Relaxed structures from a DFT study of F on C's site in SiC (P63mc); 4H polytype, hexagonal (h) C site, F relaxed off the site

They can include metastable forms, forms that only their symmetry keeps from distorting, and reference structures, such as a clean host or a free molecule. Many lattices were held, and may come from another functional.

A supercell with the defect (35 C, 1 F and 36 Si atoms, charge -1), relaxed in r2SCAN:
72
Lattice="9.228 0 0 4.614 7.9917 0 0 0 10.0714" pbc="T T T"
Si 0.014 0.007 0.008
Si 6.151 0.003 0.003
Si 7.713 2.658 0.032
Si 6.15 5.335 0.013
C 1.641 2.721 1.794
C 0.041 0.046 1.919
C 3.095 0.005 1.863
C 6.163 0.011 1.886
C 4.655 2.669 1.86
C 7.757 2.66 1.941
C 6.175 5.334 1.899
C 9.236 5.329 1.884
C 3.108 5.359 1.864
Si 3.124 1.783 2.474
Si 6.183 1.785 2.524
Si 4.628 4.441 2.504
Si 10.805 4.476 2.491
Si 6.172 7.116 2.521
Si 9.239 7.106 2.514
Si 12.331 7.136 2.517
Si 9.415 1.859 2.558
Si 7.702 4.433 2.55
C 3.077 1.751 4.366
C 6.063 1.768 4.416
C 4.592 4.392 4.376
C 7.671 4.406 4.442
C 10.77 4.455 4.375
C 6.192 7.103 4.381
C 9.21 7.086 4.407
C 12.23 7.088 4.375
Si 10.744 2.646 4.826
F 8.567 1.572 4.914
Si 4.554 2.656 5.022
Si 9.221 5.304 5.03
Si 7.679 7.984 5.023
Si 10.741 7.977 5.032
Si 3.11 5.333 5.055
Si 6.04 5.357 5.097
Si 7.428 2.732 5.167
Si 4.587 7.339 5.284
C 10.694 2.629 6.803
C 4.579 2.66 6.915
C 9.213 5.323 6.915
C 12.25 5.296 6.939
C 7.67 7.982 6.91
C 10.752 7.985 6.922
C 9.196 0.003 7.008
C 7.606 2.679 6.994
C 6.162 5.295 6.978
Si 1.507 0.886 7.521
Si 4.594 0.883 7.541
Si 3.018 3.53 7.499
Si 9.197 3.542 7.524
Si 4.594 6.185 7.507
Si 7.668 0.887 7.578
Si 6.107 3.559 7.616
Si 7.679 6.201 7.554
Si 10.747 6.199 7.553
C 1.547 0.898 9.424
C 4.618 0.888 9.431
C 9.235 3.549 9.428
C 3.085 3.554 9.394
C 7.693 6.217 9.446
C 10.764 6.22 9.448
C 7.689 0.888 9.47
C 6.154 3.55 9.492
C 4.622 6.215 9.453
Si 1.565 2.676 10.023
Si 3.091 5.333 10.049
Si 3.08 0.004 10.053
Si 4.613 2.663 10.056
Si 9.228 5.327 10.066

A supercell with the defect (127 C, 1 F and 128 Si atoms, charge -1), relaxed in r2SCAN:
256
Lattice="12.304 0 0 6.152 10.6556 0 0 0 20.1428" pbc="T T T"
Si 0.026 0.026 0.03
Si 6.167 0.006 0
Si 9.244 0.01 0.01
Si 7.713 2.669 0.004
Si 10.806 2.662 0.037
Si 9.245 5.331 0.011
Si 12.317 5.334 0
Si 4.633 8.007 0.008
Si 7.706 7.999 0.008
Si 10.777 7.996 0.005
Si 13.857 7.998 0.006
C 1.647 2.721 1.797
C 0.041 0.045 1.932
C 3.1 0.005 1.866
C 6.168 0.004 1.886
C 9.245 0.015 1.893
C 4.661 2.678 1.863
C 7.721 2.67 1.888
C 10.835 2.659 1.948
C 6.171 5.332 1.872
C 9.247 5.329 1.899
C 12.315 5.334 1.885
C 3.112 5.359 1.868
C 4.638 8.018 1.886
C 7.706 7.999 1.889
C 10.776 7.993 1.89
C 13.856 7.999 1.89
Si 3.134 1.785 2.474
Si 6.177 1.781 2.514
Si 9.257 1.786 2.538
Si 7.702 4.445 2.521
Si 10.784 4.435 2.537
Si 4.635 4.45 2.508
Si 13.883 4.475 2.48
Si 6.165 7.105 2.517
Si 9.235 7.108 2.54
Si 12.315 7.109 2.523
Si 15.406 7.126 2.531
Si 7.713 9.781 2.528
Si 10.779 9.77 2.518
Si 13.857 9.774 2.524
Si 16.943 9.798 2.537
Si 12.498 1.859 2.562
C 3.114 1.761 4.364
C 6.125 1.769 4.407
C 9.128 1.778 4.43
C 4.609 4.433 4.403
C 7.679 4.436 4.418
C 10.757 4.412 4.437
C 13.845 4.461 4.368
C 6.143 7.059 4.387
C 9.212 7.1 4.427
C 12.294 7.092 4.413
C 15.383 7.099 4.417
C 16.843 9.75 4.392
C 7.736 9.769 4.388
C 10.762 9.759 4.41
C 13.826 9.76 4.415
Si 1.541 2.642 4.83
F 11.643 1.594 4.895
Si 3.074 0 5.025
Si 4.6 2.662 5.025
Si 7.621 2.667 5.047
Si 6.138 5.322 5.033
Si 12.305 5.316 5.035
Si 15.375 5.33 5.023
Si 10.749 7.982 5.038
Si 13.842 7.978 5.034
Si 12.29 10.644 5.036
Si 15.353 10.645 5.046
Si 9.202 5.341 5.05
Si 4.655 7.99 5.075
Si 7.615 8.006 5.085
Si 10.499 2.73 5.174
Si 6.131 9.996 5.294
C 13.773 2.632 6.807
C 4.582 2.652 6.913
C 7.646 2.663 6.939
C 6.129 5.321 6.929
C 9.202 5.319 6.937
C 12.285 5.32 6.92
C 15.352 5.306 6.911
C 10.755 7.985 6.926
C 13.822 7.984 6.923
C 9.207 10.647 6.916
C 12.285 10.65 6.924
C 15.358 10.647 6.934
C 12.273 0.008 7.014
C 10.675 2.689 6.999
C 16.864 7.949 6.96
C 7.711 7.956 6.97
Si 1.504 0.885 7.529
Si 4.589 0.878 7.547
Si 3.019 3.524 7.496
Si 12.27 3.537 7.527
Si 13.825 6.207 7.546
Si 6.133 8.839 7.499
Si 12.288 8.87 7.548
Si 7.664 0.881 7.56
Si 10.737 0.884 7.578
Si 6.109 3.547 7.559
Si 9.162 3.567 7.606
Si 4.577 6.193 7.563
Si 7.674 6.207 7.573
Si 10.744 6.21 7.554
Si 9.215 8.863 7.562
Si 15.358 8.858 7.564
C 1.523 0.883 9.437
C 4.597 0.878 9.444
C 3.04 3.534 9.415
C 12.285 3.538 9.433
C 13.823 6.207 9.443
C 6.134 8.853 9.448
C 12.288 8.871 9.448
C 7.67 0.882 9.455
C 10.74 0.879 9.465
C 6.123 3.542 9.454
C 9.192 3.551 9.483
C 4.593 6.195 9.457
C 7.669 6.2 9.466
C 10.746 6.206 9.451
C 9.213 8.874 9.457
C 15.361 8.872 9.459
Si 4.585 2.655 10.058
Si 7.661 2.656 10.084
Si 10.746 2.656 10.072
Si 13.82 2.65 10.06
Si 6.132 5.317 10.079
Si 9.207 5.326 10.087
Si 12.288 5.317 10.062
Si 15.359 5.311 10.059
Si 7.667 7.986 10.07
Si 10.75 7.986 10.071
Si 13.827 7.984 10.07
Si 16.909 7.981 10.068
Si 6.138 10.633 10.054
Si 12.286 10.648 10.069
Si 15.361 10.647 10.079
Si 9.21 10.651 10.066
C 4.599 2.66 11.953
C 7.677 2.659 11.969
C 10.757 2.662 11.962
C 13.83 2.659 11.954
C 6.142 5.322 11.967
C 9.22 5.327 11.972
C 12.294 5.322 11.955
C 15.368 5.319 11.953
C 7.684 7.986 11.965
C 10.758 7.987 11.962
C 13.832 7.986 11.96
C 16.908 7.985 11.962
C 9.218 10.652 11.959
C 12.294 10.651 11.96
C 15.369 10.651 11.967
C 18.448 10.65 11.955
Si 3.066 1.773 12.585
Si 6.141 1.772 12.588
Si 9.221 1.773 12.592
Si 12.297 1.77 12.585
Si 4.605 4.436 12.586
Si 7.682 4.438 12.595
Si 10.76 4.437 12.592
Si 13.834 4.435 12.585
Si 6.146 7.102 12.591
Si 9.221 7.103 12.596
Si 12.298 7.099 12.588
Si 15.374 7.099 12.585
Si 7.682 9.764 12.588
Si 10.758 9.765 12.588
Si 13.835 9.764 12.591
Si 16.913 9.763 12.587
C 3.078 1.778 14.48
C 6.155 1.777 14.482
C 9.232 1.778 14.486
C 12.307 1.777 14.482
C 4.616 4.442 14.48
C 7.693 4.441 14.488
C 10.769 4.441 14.487
C 13.844 4.442 14.48
C 6.154 7.106 14.486
C 9.231 7.105 14.49
C 12.307 7.105 14.483
C 15.382 7.107 14.481
C 7.692 9.77 14.484
C 10.769 9.769 14.483
C 13.845 9.769 14.485
C 16.921 9.77 14.483
Si 0.002 0.002 15.107
Si 3.078 0.001 15.104
Si 6.155 0.001 15.106
Si 9.233 0.002 15.109
Si 1.541 2.666 15.104
Si 4.618 2.665 15.1
Si 7.695 2.665 15.108
Si 10.77 2.664 15.109
Si 3.078 5.332 15.101
Si 6.154 5.33 15.106
Si 9.231 5.328 15.112
Si 12.307 5.329 15.107
Si 4.617 7.995 15.107
Si 7.691 7.994 15.11
Si 10.769 7.993 15.108
Si 13.845 7.993 15.107
C 0.009 0.006 16.995
C 3.087 0.003 16.99
C 6.163 0.003 16.992
C 9.24 0.006 16.999
C 1.551 2.67 16.99
C 4.63 2.667 16.982
C 7.705 2.667 16.996
C 10.778 2.666 16.997
C 3.087 5.339 16.984
C 6.163 5.333 16.991
C 9.238 5.329 16.999
C 12.313 5.332 16.994
C 4.625 8.001 16.996
C 7.697 7.997 16.997
C 10.776 7.995 16.995
C 13.852 7.997 16.995
Si 1.549 0.892 17.622
Si 4.626 0.892 17.619
Si 7.701 0.891 17.628
Si 10.779 0.893 17.636
Si 3.097 3.563 17.606
Si 6.167 3.556 17.619
Si 9.245 3.552 17.637
Si 12.314 3.556 17.626
Si 4.626 6.225 17.622
Si 7.701 6.22 17.629
Si 10.775 6.219 17.628
Si 13.852 6.22 17.625
Si 6.163 8.89 17.635
Si 9.237 8.882 17.625
Si 12.313 8.883 17.628
Si 15.39 8.885 17.63
C 1.559 0.898 19.51
C 4.632 0.895 19.508
C 7.705 0.893 19.519
C 10.786 0.895 19.533
C 3.116 3.573 19.482
C 6.179 3.558 19.506
C 9.258 3.55 19.536
C 12.325 3.558 19.516
C 4.636 6.231 19.51
C 7.708 6.221 19.52
C 10.778 6.22 19.519
C 13.856 6.222 19.517
C 6.169 8.898 19.53
C 9.242 8.883 19.515
C 12.315 8.883 19.52
C 15.393 8.888 19.523
Si 3.095 0.006 20.132
Si 1.585 2.686 20.099
Si 4.643 2.676 20.124
Si 3.103 5.343 20.13
Si 6.17 5.333 20.136

A supercell with the defect (35 C, 1 F and 36 Si atoms, charge -1), relaxed in HSE06 with r2SCAN's correction to the forces for the k-mesh:
72
Lattice="9.2062 0 0 4.6031 7.9728 0 0 0 10.0483" pbc="T T T"
Si 0.01 0.006 0.015
Si 6.132 0 0.009
Si 7.692 2.648 0.04
Si 6.133 5.319 0.02
Si 9.202 5.311 0
C 1.639 2.714 1.796
C 0.041 0.048 1.924
C 3.088 0.003 1.864
C 6.148 0.01 1.887
C 4.644 2.662 1.862
C 7.742 2.651 1.946
C 3.1 5.345 1.864
C 6.161 5.32 1.901
C 9.214 5.315 1.886
Si 3.12 1.779 2.475
Si 6.171 1.782 2.524
Si 4.619 4.432 2.504
Si 10.781 4.467 2.492
Si 6.16 7.1 2.521
Si 9.219 7.09 2.514
Si 12.304 7.121 2.516
Si 9.399 1.859 2.566
Si 7.687 4.424 2.551
C 3.074 1.752 4.362
C 6.054 1.767 4.411
C 4.586 4.388 4.372
C 7.657 4.401 4.439
C 10.747 4.447 4.37
C 6.182 7.09 4.377
C 9.193 7.074 4.403
C 12.205 7.073 4.37
Si 10.713 2.637 4.813
F 8.556 1.573 4.909
Si 4.544 2.653 5.017
Si 3.1 5.32 5.047
Si 9.201 5.294 5.024
Si 7.663 7.968 5.017
Si 10.717 7.96 5.026
Si 6.031 5.345 5.09
Si 7.412 2.728 5.162
Si 4.578 7.329 5.277
C 10.666 2.62 6.787
C 4.568 2.652 6.905
C 9.191 5.309 6.905
C 12.222 5.284 6.928
C 7.652 7.963 6.901
C 10.725 7.965 6.913
C 9.174 0.001 7.001
C 7.588 2.671 6.986
C 6.146 5.283 6.967
Si 1.501 0.881 7.51
Si 4.58 0.877 7.53
Si 3.005 3.517 7.484
Si 9.172 3.53 7.512
Si 4.58 6.167 7.501
Si 7.658 6.184 7.543
Si 10.719 6.182 7.542
Si 7.646 0.882 7.569
Si 6.088 3.547 7.606
C 1.536 0.89 9.408
C 4.6 0.88 9.415
C 3.071 3.539 9.375
C 9.206 3.535 9.412
C 4.604 6.194 9.439
C 7.668 6.196 9.43
C 10.731 6.199 9.432
C 7.664 0.88 9.456
C 6.134 3.535 9.477
Si 3.069 0.001 10.035
Si 1.558 2.667 10.005
Si 4.598 2.654 10.038
Si 3.079 5.316 10.031

A supercell with the defect (35 C, 1 F and 36 Si atoms, charge -1), relaxed in PBEsol with r2SCAN's correction to the forces for the k-mesh:
72
Lattice="9.2371 0 0 4.6185 7.9995 0 0 0 10.0796" pbc="T T T"
Si 0.008 0.006 0.016
Si 6.15 0 0.008
Si 7.714 2.658 0.035
Si 6.152 5.335 0.02
C 1.64 2.722 1.803
C 0.037 0.045 1.927
C 3.096 0.004 1.872
C 6.167 0.009 1.893
C 4.657 2.672 1.87
C 7.763 2.659 1.944
C 6.182 5.337 1.906
C 9.244 5.333 1.89
C 3.109 5.361 1.872
Si 3.126 1.786 2.485
Si 6.19 1.788 2.529
Si 4.634 4.448 2.512
Si 10.815 4.478 2.5
Si 6.178 7.124 2.528
Si 9.248 7.114 2.522
Si 12.343 7.143 2.522
Si 9.418 1.862 2.565
Si 7.714 4.437 2.553
C 3.082 1.759 4.38
C 6.081 1.771 4.422
C 4.605 4.411 4.39
C 7.69 4.416 4.447
C 10.783 4.46 4.386
C 6.201 7.108 4.394
C 9.223 7.098 4.418
C 12.247 7.095 4.385
Si 10.748 2.646 4.85
F 8.61 1.564 4.929
Si 4.564 2.665 5.036
Si 9.236 5.314 5.041
Si 7.69 7.996 5.036
Si 10.753 7.987 5.043
Si 3.104 5.334 5.061
Si 6.075 5.35 5.095
Si 7.44 2.737 5.178
Si 4.592 7.381 5.286
C 10.708 2.633 6.815
C 4.584 2.662 6.927
C 9.222 5.327 6.926
C 12.269 5.306 6.947
C 7.678 7.99 6.924
C 10.762 7.993 6.935
C 7.617 2.68 7.007
C 6.163 5.307 6.98
C 13.825 7.996 7.023
Si 1.507 0.887 7.537
Si 3.017 3.53 7.509
Si 9.206 3.542 7.537
Si 4.596 6.189 7.536
Si 4.595 0.881 7.554
Si 7.674 0.886 7.592
Si 6.108 3.561 7.623
Si 7.683 6.206 7.565
Si 10.755 6.204 7.565
C 1.54 0.892 9.439
C 4.614 0.883 9.445
C 9.235 3.547 9.441
C 3.08 3.552 9.405
C 7.688 0.882 9.484
C 6.152 3.547 9.503
C 4.618 6.214 9.47
C 7.691 6.217 9.459
C 10.767 6.219 9.461
Si 1.561 2.676 10.036
Si 3.077 0.001 10.067
Si 4.611 2.663 10.07
Si 3.086 5.332 10.064
Si 9.232 5.329 10.078
